Relaxed surfaces of PtSnS (Pca21)

Miller indices refer to the conventional cell with roughly a = 6.2 Å, b = 6.2 Å, c = 6.2 Å. A slab's termination, or an adsorbate's site, needn't be the most stable one. Unless it was free, the lattice is the bulk crystal's, which may come from another functional.

A (010) slab (8 Pt, 8 S and 8 Sn atoms), relaxed in r2SCAN:
24
Lattice="6.1441 0 0 0 6.1662 0 0 0 25.0484" pbc="T T F"
S 2.183 0.794 7.196
S 5.255 2.289 7.196
Pt 6.132 0.152 7.912
Pt 3.06 2.931 7.912
Sn 0.667 3.817 8.479
Sn 3.739 5.432 8.479
Sn 0.78 0.747 10.319
Sn 3.852 2.336 10.319
Pt 0.056 3.172 11.018
Pt 3.128 6.077 11.018
S 2.358 3.835 11.675
S 5.43 5.415 11.675
S 2.358 0.751 13.374
S 5.43 2.332 13.374
Pt 0.056 0.089 14.031
Pt 3.128 2.994 14.031
Sn 0.78 3.831 14.73
Sn 3.852 5.419 14.73
Sn 0.667 0.734 16.569
Sn 3.739 2.349 16.569
Pt 6.132 3.235 17.137
Pt 3.06 6.014 17.137
S 2.183 3.877 17.853
S 5.255 5.372 17.853

A (010) slab with H added as an adsorbate (1 H, 8 Pt, 8 S and 8 Sn atoms), relaxed in r2SCAN with the first 16 atoms held:
25
Lattice="6.1441 0 0 0 6.1662 0 0 0 25.0484" pbc="T T F"
S 2.183 0.794 5.946
S 5.255 2.289 5.946
Pt 6.132 0.152 6.662
Pt 3.06 2.931 6.662
Sn 0.667 3.817 7.229
Sn 3.739 5.432 7.229
Sn 0.78 0.747 9.069
Sn 3.852 2.336 9.069
Pt 0.056 3.172 9.768
Pt 3.128 6.077 9.768
S 2.358 3.835 10.425
S 5.43 5.415 10.425
S 2.358 0.751 12.124
S 5.43 2.332 12.124
Pt 0.056 0.089 12.781
Pt 3.128 2.994 12.781
Sn 0.778 3.832 13.46
Sn 3.832 5.417 13.458
Sn 0.786 0.805 15.222
Sn 3.799 2.365 15.323
Pt 0.069 3.21 15.931
Pt 3.082 6.035 15.937
S 5.325 5.364 16.564
S 2.264 3.878 16.677
H 5.596 5.593 17.869

A (010) slab with H added as an adsorbate (1 H, 8 Pt, 8 S and 8 Sn atoms, net moment 0.6 μB), relaxed in r2SCAN with the first 16 atoms held:
25
Lattice="6.1441 0 0 0 6.1662 0 0 0 25.0484" pbc="T T F"
S 2.183 0.794 5.946
S 5.255 2.289 5.946
Pt 6.132 0.152 6.662
Pt 3.06 2.931 6.662
Sn 0.667 3.817 7.229
Sn 3.739 5.432 7.229
Sn 0.78 0.747 9.069
Sn 3.852 2.336 9.069
Pt 0.056 3.172 9.768
Pt 3.128 6.077 9.768
S 2.358 3.835 10.425
S 5.43 5.415 10.425
S 2.358 0.751 12.124
S 5.43 2.332 12.124
Pt 0.056 0.089 12.781
Pt 3.128 2.994 12.781
Sn 0.778 3.836 13.472
Sn 3.838 5.44 13.525
Sn 0.602 0.756 15.311
Sn 3.702 2.381 15.342
Pt 6.11 3.266 15.897
Pt 2.983 6.079 16.026
S 2.147 3.879 16.644
S 5.205 5.379 16.599
H 2.235 0.583 17.271

A (010) slab with H added as an adsorbate (1 H, 8 Pt, 8 S and 8 Sn atoms), relaxed in r2SCAN with the first 16 atoms held:
25
Lattice="6.1441 0 0 0 6.1662 0 0 0 25.0484" pbc="T T F"
S 2.183 0.794 5.946
S 5.255 2.289 5.946
Pt 6.132 0.152 6.662
Pt 3.06 2.931 6.662
Sn 0.667 3.817 7.229
Sn 3.739 5.432 7.229
Sn 0.78 0.747 9.069
Sn 3.852 2.336 9.069
Pt 0.056 3.172 9.768
Pt 3.128 6.077 9.768
S 2.358 3.835 10.425
S 5.43 5.415 10.425
S 2.358 0.751 12.124
S 5.43 2.332 12.124
Pt 0.056 0.089 12.781
Pt 3.128 2.994 12.781
Sn 0.806 3.854 13.392
Sn 3.839 5.433 13.482
H 5.068 3.29 14.749
Sn 0.623 0.678 15.331
Sn 3.508 2.269 15.367
Pt 0.024 3.265 15.875
Pt 3.032 5.954 15.948
S 5.255 5.387 16.699
S 2.161 3.845 16.756

A (010) slab (8 Pt, 8 S and 8 Sn atoms), relaxed in HSE06+D4 with the first 16 atoms held:
24
Lattice="6.1441 0 0 0 6.1662 0 0 0 25.0484" pbc="T T F"
S 2.183 0.794 5.946
S 5.255 2.289 5.946
Pt 6.132 0.152 6.662
Pt 3.06 2.931 6.662
Sn 0.667 3.817 7.229
Sn 3.739 5.432 7.229
Sn 0.78 0.747 9.069
Sn 3.852 2.336 9.069
Pt 0.056 3.172 9.768
Pt 3.128 6.077 9.768
S 2.358 3.835 10.425
S 5.43 5.415 10.425
S 2.358 0.751 12.124
S 5.43 2.332 12.124
Pt 0.056 0.089 12.781
Pt 3.128 2.994 12.781
Sn 0.787 3.837 13.449
Sn 3.859 5.412 13.449
Sn 0.623 0.752 15.282
Sn 3.695 2.331 15.282
Pt 6.074 3.237 15.827
Pt 3.002 6.012 15.827
S 2.118 3.886 16.477
S 5.191 5.363 16.477

A (010) slab with H added as an adsorbate (1 H, 8 Pt, 8 S and 8 Sn atoms, net moment 1 μB), relaxed in HSE06+D4 with the first 16 atoms held:
25
Lattice="6.1441 0 0 0 6.1662 0 0 0 25.0484" pbc="T T F"
S 2.183 0.794 5.946
S 5.255 2.289 5.946
Pt 6.132 0.152 6.662
Pt 3.06 2.931 6.662
Sn 0.667 3.817 7.229
Sn 3.739 5.432 7.229
Sn 0.78 0.747 9.069
Sn 3.852 2.336 9.069
Pt 0.056 3.172 9.768
Pt 3.128 6.077 9.768
S 2.358 3.835 10.425
S 5.43 5.415 10.425
S 2.358 0.751 12.124
S 5.43 2.332 12.124
Pt 0.056 0.089 12.781
Pt 3.128 2.994 12.781
Sn 0.781 3.834 13.435
Sn 3.829 5.418 13.433
Sn 0.762 0.826 15.19
Sn 3.763 2.359 15.291
Pt 0.021 3.22 15.885
Pt 3.046 6.039 15.89
S 5.279 5.366 16.461
S 2.21 3.901 16.581
H 5.527 5.582 17.768
